Relaxed structures from a DFT study of perovskite LaLuO3; (001) film at 0% biaxial strain

They can include metastable forms, forms that only their symmetry keeps from distorting, and reference structures, such as a clean host or a free molecule. Many lattices were held, and may come from another functional. Learned potentials proposed many of the starting structures, and made any amorphous part.

A crystal, started in the perovskite structure (LaLuO3), relaxed in PBEsol while clamped as a (001) film:
{"group": "P2_1/m", "cell": {"a": 5.761, "b": 8.276, "c": 5.941, "beta": 90.01}, "sites": [["La", "2e", 0.015, 0.25, 0.4507], ["La", "2e", 0.4849, 0.25, 0.9507], ["Lu", "2a", 0, 0, 0], ["Lu", "2d", 0.5, 0, 0.5], ["O", "2e", 0.1194, 0.75, 0.9505], ["O", "2e", 0.3806, 0.75, 0.4505], ["O", "4f", 0.1966, 0.0638, 0.6979], ["O", "4f", 0.3034, 0.0638, 0.1979]]}

A crystal, started in the perovskite structure (LaLuO3), relaxed in r2SCAN+rVV10 while clamped as a (001) film:
{"group": "P2_1/m", "cell": {"a": 5.782, "b": 8.3, "c": 5.957, "beta": 90.02}, "sites": [["La", "2e", 0.0136, 0.25, 0.4518], ["La", "2e", 0.4863, 0.25, 0.9519], ["Lu", "2a", 0, 0, 0], ["Lu", "2d", 0.5, 0, 0.5], ["O", "2e", 0.1163, 0.75, 0.9531], ["O", "2e", 0.3837, 0.75, 0.4531], ["O", "4f", 0.1959, 0.0616, 0.6973], ["O", "4f", 0.3041, 0.0616, 0.1973]]}

A crystal, started in the perovskite structure (LaLuO3), relaxed in LDA while clamped as a (001) film:
{"group": "P2_1/m", "cell": {"a": 5.717, "b": 8.209, "c": 5.894, "beta": 90.04}, "sites": [["La", "2e", 0.0151, 0.25, 0.4498], ["La", "2e", 0.4847, 0.25, 0.9498], ["Lu", "2a", 0, 0, 0], ["Lu", "2d", 0.5, 0, 0.5], ["O", "2e", 0.1186, 0.75, 0.9516], ["O", "2e", 0.3813, 0.75, 0.4515], ["O", "4f", 0.197, 0.0636, 0.6984], ["O", "4f", 0.303, 0.0636, 0.1984]]}
